Relaxed structures from a DFT study of a neutral Ga atom on Ge's site in Cl-covered Ge(001)-2×1

They can include metastable forms and reference structures, such as a clean host or a free molecule. Learned potentials proposed many of the starting structures, and made any amorphous part.

A slab (Cl8GaGe111H16), relaxed in r2SCAN+rVV10 with the first 32 atoms held:
136
Lattice="11.3144 0 0 0 11.3144 0 0 0 35" pbc="T T F"
H 3.415 0.586 6
H 9.072 0.586 6
H 5.071 2.242 6
H 10.728 2.242 6
H 0.586 3.415 6
H 6.244 3.415 6
H 2.242 5.071 6
H 7.899 5.071 6
H 3.415 6.244 6
H 9.072 6.244 6
H 5.071 7.899 6
H 10.728 7.899 6
H 0.586 9.072 6
H 6.244 9.072 6
H 2.242 10.728 6
H 7.899 10.728 6
Ge 4.243 1.414 7
Ge 9.9 1.414 7
Ge 1.414 4.243 7
Ge 7.072 4.243 7
Ge 4.243 7.072 7
Ge 9.9 7.072 7
Ge 1.414 9.9 7
Ge 7.072 9.9 7
Ge 0 0 8.414
Ge 5.657 0 8.414
Ge 2.829 2.829 8.414
Ge 8.486 2.829 8.414
Ge 0 5.657 8.414
Ge 5.657 5.657 8.414
Ge 2.829 8.486 8.414
Ge 8.486 8.486 8.414
Ge 1.413 1.414 9.818
Ge 7.071 1.416 9.823
Ge 4.245 4.242 9.823
Ge 9.898 4.244 9.817
Ge 1.415 7.072 9.824
Ge 7.073 7.069 9.817
Ge 4.243 9.899 9.818
Ge 9.901 9.901 9.824
Ge 2.829 0 11.231
Ge 8.486 0.004 11.241
Ge 5.658 2.829 11.246
Ge 11.31 2.829 11.228
Ge 2.833 5.657 11.241
Ge 8.486 5.657 11.235
Ge 0 8.486 11.243
Ge 5.657 8.482 11.228
Ge 4.237 1.408 12.649
Ge 9.901 1.423 12.65
Ge 1.409 4.238 12.636
Ge 9.897 7.068 12.649
Ge 1.419 9.905 12.648
Ge 7.067 9.894 12.636
Ge 7.076 4.248 12.653
Ge 4.252 7.073 12.65
Ge 0.005 0.009 14.069
Ge 2.815 2.826 14.061
Ge 8.491 2.837 14.08
Ge -0.001 5.647 14.063
Ge 5.665 5.663 14.08
Ge 2.838 8.491 14.069
Ge 8.475 8.485 14.062
Ge 5.655 11.3 14.061
Ge 1.412 1.417 15.498
Ge 7.051 1.415 15.455
Ge 4.244 4.223 15.455
Ge 9.897 4.265 15.499
Ge 1.417 7.069 15.457
Ge 7.093 7.069 15.499
Ge 4.246 9.898 15.498
Ge 9.897 9.903 15.457
Ge 2.828 0 16.933
Ge 8.483 0.009 16.87
Ge 5.673 2.844 16.881
Ge 11.305 2.832 16.93
Ge 8.473 5.644 16.95
Ge 2.838 5.654 16.87
Ge 0.004 8.49 16.871
Ge 5.661 8.477 16.93
Ge 4.271 1.442 18.286
Ge 9.87 1.4 18.32
Ga 7.049 4.22 18.3
Ge 1.437 4.266 18.306
Ge 4.228 7.042 18.32
Ge 9.921 7.093 18.287
Ge 1.394 9.88 18.304
Ge 7.094 9.923 18.306
Ge 5.689 0.04 19.726
Ge 8.437 2.811 19.726
Ge 2.868 2.86 19.726
Ge 5.64 5.608 19.726
Ge 0.021 5.686 19.727
Ge 2.799 8.456 19.731
Ge 8.515 8.507 19.727
Ge 11.284 11.284 19.731
Ge 1.417 1.42 21.042
Ge 9.9 4.226 21.043
Ge 7.054 7.072 21.043
Ge 4.249 9.903 21.042
Ge 7.09 1.412 21.226
Ge 4.241 4.261 21.226
Ge 1.411 7.066 21.225
Ge 9.895 9.898 21.225
Ge 2.831 0.003 22.433
Ge 0.012 2.836 22.443
Ge 8.487 5.659 22.425
Ge 5.664 8.498 22.443
Ge 5.655 2.826 22.672
Ge 2.822 5.655 22.694
Ge 11.312 8.484 22.683
Ge 8.483 11.308 22.694
Ge 4.181 1.352 23.983
Ge 9.969 1.48 23.978
Ge 1.352 4.181 24.002
Ge 7.134 4.305 23.97
Ge 9.832 7.003 23.983
Ge 4.309 7.14 23.978
Ge 7.01 9.837 24.003
Ge 1.479 9.965 23.978
Ge 0.525 0.524 25.24
Ge 2.31 2.304 25.249
Ge 9.003 3.349 25.236
Ge 10.783 5.131 25.247
Ge 6.178 6.174 25.236
Ge 7.96 7.954 25.248
Ge 3.352 9.01 25.239
Ge 5.132 10.795 25.248
Cl 8.47 2.814 27.249
Cl 5.643 5.641 27.249
Cl 5.639 0.003 27.272
Cl 2.832 2.81 27.272
Cl 11.298 5.655 27.268
Cl 2.817 8.482 27.254
Cl 8.483 8.469 27.269
Cl 11.311 11.304 27.255

A slab (Cl8GaGe111H16), relaxed in r2SCAN+rVV10 with the first 32 atoms held:
136
Lattice="11.3144 0 0 0 11.3144 0 0 0 35" pbc="T T F"
H 3.415 0.586 6
H 9.072 0.586 6
H 5.071 2.242 6
H 10.728 2.242 6
H 0.586 3.415 6
H 6.244 3.415 6
H 2.242 5.071 6
H 7.899 5.071 6
H 3.415 6.244 6
H 9.072 6.244 6
H 5.071 7.899 6
H 10.728 7.899 6
H 0.586 9.072 6
H 6.244 9.072 6
H 2.242 10.728 6
H 7.899 10.728 6
Ge 4.243 1.414 7
Ge 9.9 1.414 7
Ge 1.414 4.243 7
Ge 7.072 4.243 7
Ge 4.243 7.072 7
Ge 9.9 7.072 7
Ge 1.414 9.9 7
Ge 7.072 9.9 7
Ge 0 0 8.414
Ge 5.657 0 8.414
Ge 2.829 2.829 8.414
Ge 8.486 2.829 8.414
Ge 0 5.657 8.414
Ge 5.657 5.657 8.414
Ge 2.829 8.486 8.414
Ge 8.486 8.486 8.414
Ge 1.414 1.414 9.818
Ge 7.07 1.411 9.819
Ge 4.242 4.242 9.827
Ge 9.904 4.244 9.813
Ge 1.411 7.07 9.819
Ge 7.072 7.072 9.821
Ge 4.244 9.904 9.813
Ge 9.9 9.9 9.824
Ge 2.831 0.001 11.236
Ge 0.001 2.831 11.236
Ge 5.674 2.832 11.246
Ge 8.483 5.641 11.234
Ge 2.832 5.674 11.246
Ge 5.641 8.482 11.234
Ge 11.313 8.483 11.248
Ge 8.483 11.313 11.248
Ge 4.239 1.419 12.647
Ge 9.906 1.418 12.648
Ge 1.419 4.239 12.647
Ge 9.885 7.066 12.647
Ge 1.418 9.906 12.648
Ge 7.066 9.885 12.647
Ge 7.059 4.266 12.653
Ge 4.266 7.059 12.653
Ge 0.006 0.006 14.074
Ge 2.824 2.824 14.087
Ge 8.484 2.843 14.055
Ga 5.664 5.665 14.079
Ge 11.307 5.651 14.066
Ge 2.843 8.484 14.055
Ge 8.475 8.475 14.088
Ge 5.65 11.307 14.066
Ge 4.255 4.256 15.437
Ge 1.412 1.412 15.494
Ge 7.067 1.423 15.452
Ge 9.891 4.247 15.494
Ge 1.423 7.068 15.453
Ge 7.057 7.057 15.483
Ge 4.247 9.891 15.494
Ge 9.901 9.901 15.452
Ge 8.481 0.002 16.867
Ge 5.635 2.829 16.867
Ge 11.312 2.832 16.927
Ge 2.829 5.636 16.867
Ge 8.485 5.678 16.929
Ge 0.002 8.482 16.867
Ge 5.677 8.485 16.928
Ge 2.832 11.312 16.927
Ge 4.27 1.43 18.315
Ge 9.875 1.394 18.304
Ge 7.047 4.221 18.293
Ge 1.43 4.27 18.315
Ge 4.221 7.048 18.293
Ge 9.93 7.09 18.315
Ge 1.394 9.875 18.304
Ge 7.089 9.931 18.315
Ge 5.688 0.031 19.744
Ge 8.451 2.802 19.726
Ge 2.857 2.857 19.728
Ge 5.626 5.626 19.721
Ge 0.031 5.688 19.744
Ge 2.802 8.451 19.726
Ge 8.518 8.518 19.728
Ge 11.283 11.284 19.725
Ge 1.413 1.413 21.046
Ge 7.07 7.07 21.043
Ge 9.894 4.242 21.051
Ge 4.242 9.895 21.051
Ge 7.072 1.42 21.234
Ge 4.244 4.244 21.226
Ge 1.42 7.073 21.234
Ge 9.901 9.901 21.229
Ge 11.311 2.826 22.434
Ge 8.48 5.657 22.436
Ge 5.657 8.48 22.436
Ge 2.826 11.312 22.434
Ge 8.487 0.001 22.685
Ge 5.656 2.832 22.686
Ge 2.832 5.656 22.686
Ge 0.001 8.488 22.684
Ge 4.176 1.349 23.981
Ge 9.966 1.478 23.988
Ge 1.349 4.176 23.981
Ge 7.134 4.31 23.991
Ge 9.834 7.007 23.981
Ge 4.311 7.134 23.99
Ge 7.007 9.834 23.981
Ge 1.478 9.966 23.988
Ge 0.525 0.525 25.245
Ge 2.306 2.306 25.239
Ge 9.01 3.353 25.241
Ge 10.792 5.135 25.236
Ge 6.184 6.184 25.249
Ge 7.965 7.965 25.241
Ge 3.353 9.01 25.241
Ge 5.134 10.792 25.237
Cl 0.003 0.003 27.264
Cl 5.663 0.005 27.253
Cl 2.836 2.836 27.255
Cl 8.49 2.831 27.261
Cl 0.007 5.663 27.253
Cl 5.663 5.663 27.27
Cl 2.83 8.489 27.26
Cl 8.497 8.497 27.255

A slab (Cl7GaGe111H16), relaxed in r2SCAN+rVV10 with the first 32 atoms held:
135
Lattice="11.3144 0 0 0 11.3144 0 0 0 35" pbc="T T F"
H 3.415 0.586 6
H 9.072 0.586 6
H 5.071 2.242 6
H 10.728 2.242 6
H 0.586 3.415 6
H 6.244 3.415 6
H 2.242 5.071 6
H 7.899 5.071 6
H 3.415 6.244 6
H 9.072 6.244 6
H 5.071 7.899 6
H 10.728 7.899 6
H 0.586 9.072 6
H 6.244 9.072 6
H 2.242 10.728 6
H 7.899 10.728 6
Ge 4.243 1.414 7
Ge 9.9 1.414 7
Ge 1.414 4.243 7
Ge 7.072 4.243 7
Ge 4.243 7.072 7
Ge 9.9 7.072 7
Ge 1.414 9.9 7
Ge 7.072 9.9 7
Ge 0 0 8.414
Ge 5.657 0 8.414
Ge 2.829 2.829 8.414
Ge 8.486 2.829 8.414
Ge 0 5.657 8.414
Ge 5.657 5.657 8.414
Ge 2.829 8.486 8.414
Ge 8.486 8.486 8.414
Ge 1.414 1.414 9.818
Ge 7.072 1.414 9.824
Ge 4.243 4.243 9.824
Ge 9.9 4.243 9.818
Ge 1.414 7.072 9.824
Ge 7.072 7.071 9.818
Ge 4.243 9.9 9.818
Ge 9.9 9.9 9.824
Ge 2.829 0 11.226
Ge 8.486 0 11.237
Ge 0 2.829 11.226
Ge 5.658 2.828 11.237
Ge 2.828 5.658 11.237
Ge 8.486 5.657 11.227
Ge 0.001 8.486 11.237
Ge 5.657 8.486 11.227
Ge 4.239 1.409 12.643
Ge 9.905 1.419 12.644
Ge 1.41 4.239 12.643
Ge 7.076 4.247 12.644
Ge 4.247 7.076 12.644
Ge 9.896 7.067 12.644
Ge 1.419 9.905 12.644
Ge 7.068 9.896 12.643
Ge 0.007 0.007 14.057
Ge 2.822 2.822 14.055
Ge 8.493 2.835 14.057
Ge 5.662 5.662 14.055
Ge 11.308 5.651 14.056
Ge 2.835 8.493 14.058
Ge 8.48 8.48 14.056
Ge 5.651 11.308 14.056
Ge 7.072 1.413 15.449
Ge 4.242 4.241 15.45
Ge 1.414 7.072 15.45
Ge 1.416 1.415 15.488
Ge 9.901 4.244 15.49
Ge 7.071 7.071 15.484
Ge 4.244 9.901 15.49
Ge 9.901 9.901 15.451
Ge 2.83 0.002 16.91
Ge 8.486 0 16.855
Ge 0.003 2.829 16.91
Ge 5.657 2.827 16.854
Ge 2.828 5.657 16.854
Ge 8.483 5.659 16.908
Ge 0 8.486 16.855
Ge 5.66 8.483 16.907
Ge 4.267 1.434 18.299
Ge 9.879 1.396 18.295
Ge 7.048 4.224 18.292
Ge 1.435 4.267 18.299
Ge 4.224 7.048 18.293
Ge 9.915 7.096 18.295
Ge 1.396 9.879 18.295
Ge 7.096 9.915 18.295
Ge 5.689 0.018 19.708
Ge 8.455 2.804 19.705
Ge 2.864 2.864 19.71
Ge 5.629 5.629 19.71
Ge 0.018 5.689 19.708
Ge 2.804 8.455 19.705
Ge 8.514 8.514 19.72
Ge 11.284 11.284 19.705
Ge 1.416 1.416 21.022
Ge 9.887 4.251 21.04
Ge 7.067 7.068 21.045
Ge 4.25 9.887 21.041
Ge 7.076 1.409 21.194
Ge 4.249 4.249 21.215
Ge 1.409 7.075 21.194
Ge 9.903 9.904 21.214
Ge 11.313 2.828 22.401
Ge 8.47 5.657 22.445
Ge 5.657 8.469 22.445
Ge 2.828 11.313 22.402
Ge 5.673 2.819 22.642
Ge 2.819 5.673 22.643
Ge 8.487 0.009 22.656
Ge 0.009 8.487 22.655
Ge 4.187 1.35 23.937
Ge 1.35 4.186 23.937
Ge 9.98 1.474 23.961
Ge 7.13 4.251 24.004
Ge 9.84 7.032 23.971
Ge 4.251 7.13 24.004
Ge 7.032 9.839 23.972
Ge 1.474 9.98 23.961
Ga 6.258 6.258 24.995
Ge 0.543 0.542 25.213
Ge 2.324 2.323 25.186
Ge 9.042 3.347 25.204
Ge 10.803 5.146 25.2
Ge 3.347 9.042 25.204
Ge 5.146 10.802 25.201
Ge 8.008 8.008 25.267
Cl 0.044 0.043 27.245
Cl 5.648 0.019 27.226
Cl 2.884 2.885 27.192
Cl 8.495 2.858 27.233
Cl 0.021 5.65 27.225
Cl 2.857 8.494 27.233
Cl 8.609 8.61 27.247
